Relaxed surfaces of GaAlO3 (C2/m)

Miller indices refer to the conventional cell with roughly a = 12.0 Å, b = 3.0 Å, c = 5.7 Å, beta = 104.1°. A slab's termination, or an adsorbate's site, needn't be the most stable one. Unless it was free, the lattice is the bulk crystal's, which may come from another functional.

A (100) slab (4 Al, 4 Ga and 12 O atoms), relaxed in r2SCAN:
20
Lattice="2.9544 0 0 0 5.7237 0 0 0 23.8313" pbc="T T F"
O 0 0.134 7.014
O 0 2.543 7.031
Al 1.477 1.335 7.284
Ga 0 4.204 7.868
O 1.477 4.217 8.98
O 1.477 1.315 9.087
Ga 0 1.349 10.155
Al 1.477 4.142 10.842
O 0 2.974 10.97
O 0 5.447 11.041
O 1.477 4.335 12.79
O 1.477 1.084 12.861
Al 0 5.641 12.989
Ga 1.477 2.709 13.677
O 0 2.743 14.744
O 0 5.565 14.851
Ga 1.477 5.578 15.963
Al 0 2.724 16.547
O 1.477 1.515 16.8
O 1.477 3.924 16.818

A (100) slab with OH added as an adsorbate (8 Al, 8 Ga, 1 H and 25 O atoms, net moment 1 μB), relaxed in r2SCAN with the first 26 atoms held:
42
Lattice="-5.9088 0 0 -2.9544 -5.7237 0 0 0 23.8313" pbc="T T F"
O -5.909 -5.59 5.764
O -2.954 -5.59 5.764
O -5.909 -3.181 5.781
O -2.954 -3.181 5.781
Al -7.386 -4.389 6.034
Al -4.432 -4.389 6.034
Ga -5.909 -1.52 6.618
Ga -2.954 -1.52 6.618
O -4.432 -1.507 7.73
O -1.477 -1.507 7.73
O -7.386 -4.409 7.837
O -4.432 -4.409 7.837
Ga -5.909 -4.375 8.905
Ga -2.954 -4.375 8.905
Al -4.432 -1.582 9.592
Al -1.477 -1.582 9.592
O -5.909 -2.749 9.72
O -2.954 -2.749 9.72
O -5.909 -0.277 9.791
O -2.954 -0.277 9.791
O -4.432 -1.389 11.54
O -1.477 -1.389 11.54
O -7.386 -4.64 11.611
O -4.432 -4.64 11.611
Al -5.909 -0.083 11.739
Al -2.954 -0.083 11.739
Ga -4.452 -3.012 12.444
Ga -7.366 -3.016 12.451
O -2.957 -2.981 13.489
O -5.907 -2.99 13.561
O -5.911 -0.173 13.587
O -2.952 -0.156 13.587
Ga -4.431 -0.16 14.692
Ga -1.477 -0.1 14.671
Al -2.98 -3.031 15.285
Al -5.907 -3.035 15.439
O -7.437 -4.227 15.505
O -1.525 -1.767 15.529
O -4.419 -4.227 15.576
O -4.387 -1.792 15.551
O -6.317 -2.631 17.261
H -5.843 -1.819 17.497

A (100) slab with OH added as an adsorbate (8 Al, 8 Ga, 1 H and 25 O atoms, net moment 1 μB), relaxed in r2SCAN with the first 26 atoms held:
42
Lattice="-5.9088 0 0 -2.9544 -5.7237 0 0 0 23.8313" pbc="T T F"
O -5.909 -5.59 5.764
O -2.954 -5.59 5.764
O -5.909 -3.181 5.781
O -2.954 -3.181 5.781
Al -7.386 -4.389 6.034
Al -4.432 -4.389 6.034
Ga -5.909 -1.52 6.618
Ga -2.954 -1.52 6.618
O -4.432 -1.507 7.73
O -1.477 -1.507 7.73
O -7.386 -4.409 7.837
O -4.432 -4.409 7.837
Ga -5.909 -4.375 8.905
Ga -2.954 -4.375 8.905
Al -4.432 -1.582 9.592
Al -1.477 -1.582 9.592
O -5.909 -2.749 9.72
O -2.954 -2.749 9.72
O -5.909 -0.277 9.791
O -2.954 -0.277 9.791
O -4.432 -1.389 11.54
O -1.477 -1.389 11.54
O -7.386 -4.64 11.611
O -4.432 -4.64 11.611
Al -5.909 -0.083 11.739
Al -2.954 -0.083 11.739
Ga -7.362 -3.014 12.443
Ga -4.454 -3.018 12.443
O -2.952 -2.972 13.476
O -5.909 -2.98 13.559
O -5.907 -0.17 13.59
O -2.959 -0.152 13.593
Ga -4.434 -0.194 14.683
Ga -1.478 -0.149 14.699
Al -2.987 -2.975 15.264
Al -5.885 -3.006 15.437
O -7.438 -4.236 15.514
O -4.378 -4.216 15.497
O -4.42 -1.788 15.592
O -1.532 -1.789 15.554
O -6.222 -3.455 17.258
H -6.921 -2.874 17.596

A (100) slab with OH added as an adsorbate (8 Al, 8 Ga, 1 H and 25 O atoms, net moment 1 μB), relaxed in r2SCAN with the first 26 atoms held:
42
Lattice="-5.9088 0 0 -2.9544 -5.7237 0 0 0 23.8313" pbc="T T F"
O -5.909 -5.59 5.764
O -2.954 -5.59 5.764
O -5.909 -3.181 5.781
O -2.954 -3.181 5.781
Al -7.386 -4.389 6.034
Al -4.432 -4.389 6.034
Ga -5.909 -1.52 6.618
Ga -2.954 -1.52 6.618
O -4.432 -1.507 7.73
O -1.477 -1.507 7.73
O -7.386 -4.409 7.837
O -4.432 -4.409 7.837
Ga -5.909 -4.375 8.905
Ga -2.954 -4.375 8.905
Al -4.432 -1.582 9.592
Al -1.477 -1.582 9.592
O -5.909 -2.749 9.72
O -2.954 -2.749 9.72
O -5.909 -0.277 9.791
O -2.954 -0.277 9.791
O -4.432 -1.389 11.54
O -1.477 -1.389 11.54
O -7.386 -4.64 11.611
O -4.432 -4.64 11.611
Al -5.909 -0.083 11.739
Al -2.954 -0.083 11.739
Ga -7.393 -3.016 12.419
Ga -4.446 -3.011 12.416
O -5.918 -2.978 13.489
O -2.967 -2.964 13.472
O -5.881 -0.162 13.613
O -2.957 -0.16 13.605
Ga -1.469 -0.151 14.692
Ga -4.401 -0.142 14.77
Al -5.935 -3.028 15.289
Al -2.971 -3.029 15.261
O -7.432 -4.169 15.498
O -4.441 -4.215 15.53
O -4.445 -1.841 15.549
O -1.471 -1.795 15.58
H -2.532 -0.915 17.011
O -3.335 -0.356 16.995

A (100) slab with OH added as an adsorbate (8 Al, 8 Ga, 1 H and 25 O atoms, net moment 1 μB), relaxed in r2SCAN with the first 26 atoms held:
42
Lattice="-5.9088 0 0 -2.9544 -5.7237 0 0 0 23.8313" pbc="T T F"
O -5.909 -5.59 5.764
O -2.954 -5.59 5.764
O -5.909 -3.181 5.781
O -2.954 -3.181 5.781
Al -7.386 -4.389 6.034
Al -4.432 -4.389 6.034
Ga -5.909 -1.52 6.618
Ga -2.954 -1.52 6.618
O -4.432 -1.507 7.73
O -1.477 -1.507 7.73
O -7.386 -4.409 7.837
O -4.432 -4.409 7.837
Ga -5.909 -4.375 8.905
Ga -2.954 -4.375 8.905
Al -4.432 -1.582 9.592
Al -1.477 -1.582 9.592
O -5.909 -2.749 9.72
O -2.954 -2.749 9.72
O -5.909 -0.277 9.791
O -2.954 -0.277 9.791
O -4.432 -1.389 11.54
O -1.477 -1.389 11.54
O -7.386 -4.64 11.611
O -4.432 -4.64 11.611
Al -5.909 -0.083 11.739
Al -2.954 -0.083 11.739
Ga -7.387 -3.014 12.42
Ga -4.431 -3.014 12.423
O -5.911 -2.975 13.485
O -2.952 -2.977 13.488
O -5.909 -0.159 13.606
O -2.954 -0.16 13.606
Ga -4.432 -0.151 14.724
Ga -1.476 -0.143 14.721
Al -5.898 -3.014 15.283
Al -2.968 -3.018 15.288
O -7.385 -4.204 15.543
O -4.436 -4.199 15.519
O -4.43 -1.808 15.564
O -1.479 -1.814 15.552
O -1.152 -0.577 17.557
H -1.102 -1.438 18

A (100) slab (8 Al, 8 Ga and 24 O atoms), relaxed in HSE06+D4 with the first 26 atoms held:
40
Lattice="-5.9088 0 0 -2.9544 -5.7237 0 0 0 23.8313" pbc="T T F"
O -5.909 -5.59 5.764
O -2.954 -5.59 5.764
O -5.909 -3.181 5.781
O -2.954 -3.181 5.781
Al -7.386 -4.389 6.034
Al -4.432 -4.389 6.034
Ga -5.909 -1.52 6.618
Ga -2.954 -1.52 6.618
O -4.432 -1.507 7.73
O -1.477 -1.507 7.73
O -7.386 -4.409 7.837
O -4.432 -4.409 7.837
Ga -5.909 -4.375 8.905
Ga -2.954 -4.375 8.905
Al -4.432 -1.582 9.592
Al -1.477 -1.582 9.592
O -5.909 -2.749 9.72
O -2.954 -2.749 9.72
O -5.909 -0.277 9.791
O -2.954 -0.277 9.791
O -4.432 -1.389 11.54
O -1.477 -1.389 11.54
O -7.386 -4.64 11.611
O -4.432 -4.64 11.611
Al -5.909 -0.083 11.739
Al -2.954 -0.083 11.739
Ga -7.386 -3.014 12.414
Ga -4.432 -3.014 12.414
O -5.909 -2.981 13.473
O -2.954 -2.981 13.473
O -5.909 -0.159 13.592
O -2.954 -0.159 13.592
Ga -4.432 -0.147 14.694
Ga -1.477 -0.147 14.694
Al -5.909 -3.001 15.271
Al -2.954 -3.001 15.271
O -7.386 -4.208 15.525
O -4.432 -4.208 15.525
O -4.432 -1.802 15.543
O -1.477 -1.802 15.543

A (100) slab with OH added as an adsorbate (8 Al, 8 Ga, 1 H and 25 O atoms, net moment 1 μB), relaxed in HSE06+D4 with the first 26 atoms held:
42
Lattice="-5.9088 0 0 -2.9544 -5.7237 0 0 0 23.8313" pbc="T T F"
O -5.909 -5.59 5.764
O -2.954 -5.59 5.764
O -5.909 -3.181 5.781
O -2.954 -3.181 5.781
Al -7.386 -4.389 6.034
Al -4.432 -4.389 6.034
Ga -5.909 -1.52 6.618
Ga -2.954 -1.52 6.618
O -4.432 -1.507 7.73
O -1.477 -1.507 7.73
O -7.386 -4.409 7.837
O -4.432 -4.409 7.837
Ga -5.909 -4.375 8.905
Ga -2.954 -4.375 8.905
Al -4.432 -1.582 9.592
Al -1.477 -1.582 9.592
O -5.909 -2.749 9.72
O -2.954 -2.749 9.72
O -5.909 -0.277 9.791
O -2.954 -0.277 9.791
O -4.432 -1.389 11.54
O -1.477 -1.389 11.54
O -7.386 -4.64 11.611
O -4.432 -4.64 11.611
Al -5.909 -0.083 11.739
Al -2.954 -0.083 11.739
Ga -7.368 -3.015 12.432
Ga -4.451 -3.012 12.425
O -5.907 -2.989 13.529
O -2.958 -2.981 13.461
O -5.911 -0.176 13.573
O -2.951 -0.159 13.572
Ga -1.477 -0.106 14.646
Ga -4.43 -0.16 14.661
Al -2.978 -3.03 15.247
Al -5.908 -3.041 15.387
O -7.436 -4.228 15.471
O -4.42 -4.226 15.536
O -4.385 -1.792 15.517
O -1.524 -1.771 15.502
O -6.324 -2.591 17.205
H -5.833 -1.783 17.413
